Relaxed structures from a DFT study of Cl2 adsorbed on bare C54-TiSi2(001)

They can include metastable forms and reference structures, such as a clean host or a free molecule. Learned potentials proposed many of the starting structures, and made any amorphous part.

A slab (Cl2Si64Ti32), relaxed in r2SCAN+rVV10 with the first 48 atoms held:
98
Lattice="12.5473 0 0 -1.763 12.492 0 0 0 23" pbc="T T F"
Si 4.962 0.254 5
Ti 2.242 0.781 5
Si 12.07 1.307 5
Si 9.447 1.816 5
Ti 6.727 2.342 5
Si 4.008 2.869 5
Si 1.384 3.377 5
Ti 11.212 3.904 5
Si 8.493 4.43 5
Si 5.869 4.939 5
Ti 3.15 5.465 5
Si 0.43 5.992 5
Si 10.354 6.5 5
Ti 7.635 7.027 5
Si 4.915 7.553 5
Si 2.292 8.062 5
Ti -0.428 8.588 5
Si 9.4 9.115 5
Si 6.776 9.623 5
Ti 4.057 10.15 5
Si 1.337 10.676 5
Si -1.286 11.184 5
Ti 8.542 11.711 5
Si 5.822 12.238 5
Ti 0 0 7.127
Si 9.828 0.527 7.127
Si 7.204 1.035 7.127
Ti 4.485 1.562 7.127
Si 1.765 2.088 7.127
Si 11.689 2.596 7.127
Ti 8.97 3.123 7.127
Si 6.25 3.65 7.127
Si 3.627 4.158 7.127
Ti 0.907 4.684 7.127
Si 10.735 5.211 7.127
Si 8.112 5.719 7.127
Ti 5.392 6.246 7.127
Si 2.673 6.773 7.127
Si 0.049 7.281 7.127
Ti 9.877 7.808 7.127
Si 7.157 8.334 7.127
Si 4.534 8.842 7.127
Ti 1.815 9.369 7.127
Si -0.905 9.896 7.127
Si 9.019 10.404 7.127
Ti 6.299 10.931 7.127
Si 3.58 11.457 7.127
Si 0.956 11.965 7.127
Si 8.064 2.05 9.248
Si -0.02 3.652 9.249
Si 1.834 5.717 9.249
Si 6.297 7.32 9.248
Ti 8.083 9.38 9.246
Ti 4.515 12.481 9.246
Si 3.567 0.508 9.257
Si 0.937 1.025 9.263
Ti 10.767 1.561 9.296
Si 5.424 2.561 9.326
Ti 2.701 3.116 9.326
Si 9.871 4.177 9.297
Si 4.49 5.192 9.297
Ti 11.66 6.253 9.326
Si 8.937 6.808 9.325
Ti 3.594 7.808 9.296
Si 0.876 8.344 9.262
Si 10.794 8.862 9.257
Si 5.355 9.93 9.295
Si 2.751 10.411 9.263
Ti 0.025 10.931 9.313
Si 9.847 11.45 9.263
Si 7.243 11.932 9.295
Ti 7.181 4.685 9.359
Si 7.694 3.159 11.345
Si 6.667 6.211 11.346
Si 11.246 0.155 11.38
Ti 8.565 0.752 11.415
Si 3.243 1.668 11.355
Ti 0.442 2.339 11.37
Si 10.263 2.957 11.392
Si 2.188 4.571 11.356
Si -0.374 4.799 11.356
Si 4.099 6.412 11.392
Ti 1.372 7.03 11.369
Si 11.118 7.702 11.355
Ti 5.796 8.618 11.415
Si 3.115 9.215 11.38
Si 0.559 9.513 11.391
Ti 10.334 10.158 11.408
Si 7.616 10.599 11.436
Si 4.982 11.263 11.437
Ti 2.263 11.704 11.408
Si -0.508 12.349 11.391
Si 5.862 1.187 11.455
Si 8.499 8.183 11.455
Ti 4.965 3.883 11.569
Ti 9.396 5.487 11.568
Cl 5.051 3.882 13.825
Cl 9.313 5.488 13.825

A slab (Cl2Si64Ti32), relaxed in r2SCAN+rVV10 with the first 48 atoms held:
98
Lattice="12.5473 0 0 -1.763 12.492 0 0 0 23" pbc="T T F"
Si 4.962 0.254 5
Ti 2.242 0.781 5
Si 12.07 1.307 5
Si 9.447 1.816 5
Ti 6.727 2.342 5
Si 4.008 2.869 5
Si 1.384 3.377 5
Ti 11.212 3.904 5
Si 8.493 4.43 5
Si 5.869 4.939 5
Ti 3.15 5.465 5
Si 0.43 5.992 5
Si 10.354 6.5 5
Ti 7.635 7.027 5
Si 4.915 7.553 5
Si 2.292 8.062 5
Ti -0.428 8.588 5
Si 9.4 9.115 5
Si 6.776 9.623 5
Ti 4.057 10.15 5
Si 1.337 10.676 5
Si -1.286 11.184 5
Ti 8.542 11.711 5
Si 5.822 12.238 5
Ti 0 0 7.127
Si 9.828 0.527 7.127
Si 7.204 1.035 7.127
Ti 4.485 1.562 7.127
Si 1.765 2.088 7.127
Si 11.689 2.596 7.127
Ti 8.97 3.123 7.127
Si 6.25 3.65 7.127
Si 3.627 4.158 7.127
Ti 0.907 4.684 7.127
Si 10.735 5.211 7.127
Si 8.112 5.719 7.127
Ti 5.392 6.246 7.127
Si 2.673 6.773 7.127
Si 0.049 7.281 7.127
Ti 9.877 7.808 7.127
Si 7.157 8.334 7.127
Si 4.534 8.842 7.127
Ti 1.815 9.369 7.127
Si -0.905 9.896 7.127
Si 9.019 10.404 7.127
Ti 6.299 10.931 7.127
Si 3.58 11.457 7.127
Si 0.956 11.965 7.127
Ti 2.696 3.123 9.237
Ti 8.088 9.37 9.246
Si 3.552 0.552 9.324
Si 0.923 1.057 9.252
Ti 10.741 1.563 9.338
Si 8.051 2.069 9.26
Si 5.415 2.587 9.26
Si -0.021 3.658 9.259
Si 9.889 4.175 9.26
Ti 7.199 4.683 9.338
Si 4.469 5.189 9.252
Si 1.84 5.694 9.324
Ti 11.648 6.253 9.314
Si 8.936 6.825 9.28
Si 6.313 7.296 9.257
Ti 3.604 7.801 9.323
Si 0.919 8.289 9.284
Si 10.819 8.843 9.26
Si 5.356 9.896 9.26
Si 2.711 10.45 9.284
Ti 0.025 10.937 9.323
Si 9.863 11.443 9.257
Si 7.24 11.914 9.281
Ti 4.528 12.485 9.313
Si 4.11 6.322 11.348
Si -0.482 12.415 11.348
Si 11.276 0.109 11.374
Ti 8.578 0.738 11.367
Si 5.703 1.404 11.358
Si 3.104 1.929 11.447
Ti 0.436 2.362 11.397
Si 10.24 3.067 11.401
Si 7.699 3.179 11.401
Ti 4.957 3.884 11.397
Si 2.288 4.318 11.447
Si -0.313 4.838 11.356
Ti 9.362 5.508 11.364
Si 6.662 6.137 11.374
Si 11.045 7.652 11.373
Ti 5.805 8.582 11.399
Si 3.111 9.29 11.358
Si 0.518 9.449 11.358
Ti 10.37 10.156 11.399
Si 5.133 11.087 11.374
Si 8.489 8.185 11.474
Si 7.687 10.55 11.475
Ti 1.403 7.003 11.583
Ti 2.224 11.735 11.583
Cl 1.44 6.961 13.844
Cl 2.186 11.775 13.844

A slab (Cl2Si64Ti32), relaxed in rev-vdW-DF2 with the first 48 atoms held:
98
Lattice="12.6175 0 0 -1.7729 12.5619 0 0 0 23.1288" pbc="T T F"
Si 4.99 0.255 5.028
Ti 2.255 0.785 5.028
Si 12.138 1.314 5.028
Si 9.5 1.826 5.028
Ti 6.765 2.355 5.028
Si 4.03 2.885 5.028
Si 1.392 3.396 5.028
Ti 11.275 3.926 5.028
Si 8.541 4.455 5.028
Si 5.902 4.967 5.028
Ti 3.168 5.496 5.028
Si 0.432 6.026 5.028
Si 10.412 6.536 5.028
Ti 7.678 7.066 5.028
Si 4.942 7.595 5.028
Si 2.305 8.107 5.028
Ti -0.43 8.636 5.028
Si 9.453 9.166 5.028
Si 6.814 9.677 5.028
Ti 4.08 10.207 5.028
Si 1.344 10.736 5.028
Si -1.293 11.247 5.028
Ti 8.59 11.777 5.028
Si 5.855 12.306 5.028
Ti 0 0 7.167
Si 9.883 0.53 7.167
Si 7.244 1.041 7.167
Ti 4.51 1.571 7.167
Si 1.775 2.1 7.167
Si 11.755 2.611 7.167
Ti 9.02 3.141 7.167
Si 6.285 3.67 7.167
Si 3.647 4.181 7.167
Ti 0.912 4.71 7.167
Si 10.795 5.24 7.167
Si 8.157 5.751 7.167
Ti 5.422 6.281 7.167
Si 2.688 6.811 7.167
Si 0.049 7.322 7.167
Ti 9.932 7.852 7.167
Si 7.197 8.381 7.167
Si 4.559 8.892 7.167
Ti 1.825 9.421 7.167
Si -0.91 9.951 7.167
Si 9.069 10.462 7.167
Ti 6.334 10.992 7.167
Si 3.6 11.521 7.167
Si 0.961 12.032 7.167
Si 3.595 0.514 9.308
Si 0.936 1.027 9.314
Ti 10.828 1.568 9.338
Si 8.113 2.07 9.3
Si -0.012 3.671 9.302
Si 1.837 5.75 9.301
Si 6.33 7.351 9.3
Ti 3.615 7.853 9.338
Si 0.89 8.394 9.314
Si 10.848 8.907 9.308
Ti 8.132 9.43 9.302
Si 5.395 9.982 9.342
Si 2.761 10.462 9.317
Si 9.909 11.522 9.317
Si 7.275 12.002 9.342
Ti 4.538 12.553 9.302
Si 5.444 2.585 9.372
Ti 2.714 3.136 9.376
Si 9.924 4.194 9.351
Ti 7.222 4.711 9.402
Si 4.519 5.227 9.351
Ti -0.888 6.285 9.376
Si 9 6.836 9.372
Ti 0.026 10.992 9.36
Si 3.242 1.678 11.424
Ti 0.451 2.35 11.425
Si 7.738 3.197 11.414
Si 2.203 4.593 11.425
Si -0.377 4.828 11.426
Si 6.705 6.224 11.414
Ti 1.375 7.071 11.425
Si 11.202 7.743 11.424
Si 11.298 0.177 11.451
Ti 8.605 0.764 11.462
Si 5.877 1.234 11.505
Si 10.332 2.946 11.458
Si 4.111 6.476 11.458
Si 8.567 8.188 11.505
Ti 5.839 8.657 11.462
Si 3.145 9.245 11.451
Si 0.567 9.585 11.462
Ti 10.383 10.213 11.455
Si 7.651 10.68 11.494
Si 5.02 11.303 11.494
Ti 2.288 11.77 11.455
Si -0.514 12.399 11.461
Ti 4.985 3.913 11.617
Ti 9.458 5.508 11.616
Cl 5.059 3.93 13.877
Cl 9.38 5.493 13.877

A slab (Cl2Si64Ti32), relaxed in vdW-DF2 with the first 48 atoms held:
98
Lattice="12.8861 0 0 -1.8106 12.8293 0 0 0 23.621" pbc="T T F"
Si 5.096 0.261 5.135
Ti 2.303 0.802 5.135
Si 12.396 1.342 5.135
Si 9.702 1.865 5.135
Ti 6.909 2.405 5.135
Si 4.116 2.946 5.135
Si 1.421 3.468 5.135
Ti 11.515 4.009 5.135
Si 8.722 4.55 5.135
Si 6.028 5.072 5.135
Ti 3.235 5.613 5.135
Si 0.442 6.154 5.135
Si 10.634 6.676 5.135
Ti 7.841 7.217 5.135
Si 5.048 7.757 5.135
Si 2.354 8.28 5.135
Ti -0.44 8.82 5.135
Si 9.654 9.361 5.135
Si 6.959 9.883 5.135
Ti 4.166 10.424 5.135
Si 1.373 10.964 5.135
Si -1.321 11.486 5.135
Ti 8.773 12.027 5.135
Si 5.979 12.568 5.135
Ti 0 0 7.319
Si 10.093 0.541 7.319
Si 7.399 1.063 7.319
Ti 4.606 1.604 7.319
Si 1.813 2.144 7.319
Si 12.005 2.666 7.319
Ti 9.212 3.207 7.319
Si 6.419 3.749 7.319
Si 3.725 4.27 7.319
Ti 0.931 4.811 7.319
Si 11.025 5.352 7.319
Si 8.331 5.873 7.319
Ti 5.538 6.415 7.319
Si 2.745 6.956 7.319
Si 0.05 7.478 7.319
Ti 10.144 8.019 7.319
Si 7.35 8.559 7.319
Si 4.656 9.081 7.319
Ti 1.864 9.622 7.319
Si -0.929 10.163 7.319
Si 9.262 10.685 7.319
Ti 6.469 11.226 7.319
Si 3.677 11.766 7.319
Si 0.982 12.288 7.319
Si 3.617 0.533 9.473
Si 1.026 1.078 9.537
Ti 11.087 1.614 9.528
Si 8.249 2.138 9.519
Si 5.661 2.68 9.509
Ti 2.785 3.171 9.507
Si -0.026 3.832 9.491
Si 10.126 4.321 9.523
Ti 7.375 4.811 9.536
Si 4.624 5.301 9.523
Si 1.89 5.79 9.49
Ti 11.964 6.451 9.507
Si 9.089 6.942 9.508
Si 6.501 7.485 9.519
Ti 3.663 8.008 9.528
Si 0.838 8.544 9.537
Si 11.133 9.089 9.473
Si 2.828 10.669 9.471
Si 10.111 11.782 9.471
Ti 6.405 0.022 9.623
Ti 8.345 9.6 9.623
Si 5.559 10.213 9.592
Ti 0.026 11.226 9.581
Si 7.38 12.238 9.592
Si 4.617 1.636 11.442
Si 10.133 7.986 11.442
Si 11.858 0.139 11.631
Ti 0.311 2.461 11.594
Si 10.52 3.094 11.613
Si 7.859 3.318 11.633
Si 2.186 4.526 11.625
Si -0.323 5.096 11.626
Si 6.891 6.303 11.633
Si 4.23 6.528 11.613
Ti 1.553 7.161 11.594
Si 2.892 9.483 11.631
Ti 10.669 10.471 11.6
Ti 2.271 11.981 11.6
Si 1.477 0.072 11.748
Ti 8.867 0.912 11.669
Ti 5.883 8.71 11.669
Si 0.387 9.55 11.748
Ti 5.14 4.119 11.889
Ti 9.609 5.503 11.889
Si 4.787 10.989 12.001
Si 8.152 11.463 12
Si 6.426 0.4 12.506
Si 8.324 9.222 12.506
Cl 5.151 4.023 14.178
Cl 9.592 5.598 14.177

A slab (Cl2Si64Ti32), relaxed in optB88-vdW with the first 48 atoms held:
98
Lattice="12.6778 0 0 -1.7814 12.6219 0 0 0 23.2392" pbc="T T F"
Si 5.014 0.257 5.052
Ti 2.265 0.789 5.052
Si 12.195 1.321 5.052
Si 9.545 1.835 5.052
Ti 6.797 2.366 5.052
Si 4.05 2.899 5.052
Si 1.398 3.412 5.052
Ti 11.329 3.945 5.052
Si 8.581 4.476 5.052
Si 5.93 4.99 5.052
Ti 3.183 5.522 5.052
Si 0.434 6.054 5.052
Si 10.462 6.568 5.052
Ti 7.714 7.1 5.052
Si 4.966 7.632 5.052
Si 2.316 8.146 5.052
Ti -0.433 8.677 5.052
Si 9.498 9.21 5.052
Si 6.847 9.723 5.052
Ti 4.099 10.256 5.052
Si 1.351 10.787 5.052
Si -1.299 11.3 5.052
Ti 8.631 11.833 5.052
Si 5.883 12.365 5.052
Ti 0 0 7.201
Si 9.93 0.532 7.201
Si 7.279 1.046 7.201
Ti 4.532 1.578 7.201
Si 1.783 2.11 7.201
Si 11.811 2.623 7.201
Ti 9.063 3.156 7.201
Si 6.315 3.688 7.201
Si 3.665 4.201 7.201
Ti 0.916 4.733 7.201
Si 10.847 5.265 7.201
Si 8.196 5.779 7.201
Ti 5.448 6.311 7.201
Si 2.701 6.843 7.201
Si 0.049 7.357 7.201
Ti 9.98 7.889 7.201
Si 7.231 8.421 7.201
Si 4.581 8.934 7.201
Ti 1.834 9.466 7.201
Si -0.914 9.999 7.201
Si 9.113 10.512 7.201
Ti 6.364 11.045 7.201
Si 3.617 11.576 7.201
Si 0.966 12.089 7.201
Si 3.611 0.52 9.348
Si 8.155 2.083 9.339
Si -0.012 3.696 9.338
Si 1.845 5.77 9.338
Si 6.356 7.384 9.339
Si 10.899 8.947 9.348
Ti 8.168 9.478 9.331
Ti 4.561 12.612 9.331
Si 0.935 1.032 9.351
Ti 10.877 1.58 9.392
Si 5.472 2.588 9.42
Ti 2.727 3.149 9.418
Si 9.963 4.224 9.388
Ti 7.255 4.734 9.449
Si 4.548 5.243 9.388
Ti 11.784 6.318 9.418
Si 9.038 6.879 9.42
Ti 3.634 7.887 9.392
Si 0.897 8.435 9.351
Si 5.42 10.039 9.387
Si 2.773 10.514 9.354
Ti 0.026 11.044 9.416
Si 9.956 11.575 9.354
Si 7.309 12.05 9.387
Ti 0.437 2.368 11.448
Ti 1.396 7.099 11.448
Si 11.356 0.142 11.496
Ti 8.657 0.769 11.496
Si 3.267 1.684 11.469
Si 10.361 3.008 11.5
Si 7.77 3.196 11.461
Si 2.201 4.616 11.471
Si -0.368 4.851 11.472
Si 6.741 6.271 11.462
Si 4.151 6.458 11.5
Si 11.244 7.784 11.469
Ti 5.853 8.698 11.496
Si 3.154 9.325 11.495
Si 0.584 9.593 11.511
Ti 10.44 10.26 11.488
Ti 2.289 11.829 11.488
Si -0.533 12.496 11.511
Si 5.919 1.197 11.567
Si 8.592 8.271 11.567
Si 7.686 10.695 11.556
Si 5.042 11.394 11.556
Ti 5.014 3.921 11.662
Ti 9.497 5.546 11.662
Cl 5.099 3.91 13.928
Cl 9.415 5.556 13.928

A slab (Cl2Si64Ti32), relaxed in RPBE with the first 48 atoms held:
98
Lattice="12.7079 0 0 -1.7856 12.6519 0 0 0 23.2944" pbc="T T F"
Si 5.026 0.257 5.064
Ti 2.271 0.791 5.064
Si 12.225 1.324 5.064
Si 9.568 1.839 5.064
Ti 6.813 2.372 5.064
Si 4.059 2.906 5.064
Si 1.402 3.42 5.064
Ti 11.355 3.954 5.064
Si 8.602 4.487 5.064
Si 5.944 5.002 5.064
Ti 3.19 5.535 5.064
Si 0.435 6.069 5.064
Si 10.486 6.583 5.064
Ti 7.733 7.117 5.064
Si 4.978 7.65 5.064
Si 2.321 8.165 5.064
Ti -0.433 8.698 5.064
Si 9.52 9.232 5.064
Si 6.863 9.746 5.064
Ti 4.109 10.28 5.064
Si 1.354 10.813 5.064
Si -1.302 11.327 5.064
Ti 8.651 11.861 5.064
Si 5.896 12.395 5.064
Ti 0 0 7.218
Si 9.954 0.534 7.218
Si 7.296 1.048 7.218
Ti 4.542 1.582 7.218
Si 1.788 2.115 7.218
Si 11.839 2.629 7.218
Ti 9.085 3.163 7.218
Si 6.33 3.697 7.218
Si 3.673 4.211 7.218
Ti 0.919 4.744 7.218
Si 10.872 5.278 7.218
Si 8.216 5.792 7.218
Ti 5.461 6.326 7.218
Si 2.707 6.86 7.218
Si 0.05 7.374 7.218
Ti 10.003 7.908 7.218
Si 7.249 8.441 7.218
Si 4.592 8.955 7.218
Ti 1.838 9.489 7.218
Si -0.917 10.023 7.218
Si 9.134 10.537 7.218
Ti 6.38 11.071 7.218
Si 3.626 11.604 7.218
Si 0.968 12.118 7.218
Si 3.616 0.517 9.374
Si 0.943 1.037 9.38
Ti 10.901 1.582 9.409
Si 8.165 2.085 9.367
Ti 2.732 3.157 9.44
Si -0.019 3.7 9.365
Si 9.994 4.236 9.421
Si 4.551 5.253 9.421
Si 1.856 5.789 9.365
Ti 11.813 6.332 9.44
Si 6.379 7.405 9.367
Ti 3.644 7.908 9.409
Si 0.894 8.453 9.38
Si 10.929 8.973 9.374
Ti 8.188 9.499 9.361
Si 5.429 10.058 9.414
Si 2.784 10.539 9.382
Ti 0.026 11.071 9.43
Si 9.976 11.603 9.382
Si 7.33 12.084 9.414
Ti 4.571 12.643 9.362
Si 5.487 2.602 9.45
Ti 7.272 4.745 9.465
Si 9.058 6.888 9.45
Si 11.382 0.158 11.524
Ti 8.667 0.768 11.548
Si 3.273 1.684 11.497
Ti 0.444 2.371 11.503
Si 10.394 2.993 11.529
Si 7.792 3.216 11.491
Si 2.209 4.628 11.498
Si -0.372 4.861 11.498
Si 6.754 6.274 11.492
Si 4.152 6.496 11.529
Ti 1.393 7.119 11.502
Si 11.272 7.806 11.497
Ti 5.878 8.721 11.548
Si 3.163 9.332 11.523
Si 0.573 9.63 11.536
Ti 10.458 10.287 11.539
Ti 2.301 11.855 11.539
Si -0.522 12.511 11.536
Si 5.926 1.226 11.587
Si 8.62 8.264 11.587
Si 7.706 10.747 11.576
Si 5.054 11.395 11.576
Ti 5.019 3.933 11.731
Ti 9.527 5.556 11.731
Cl 5.04 3.914 14.016
Cl 9.509 5.575 14.015
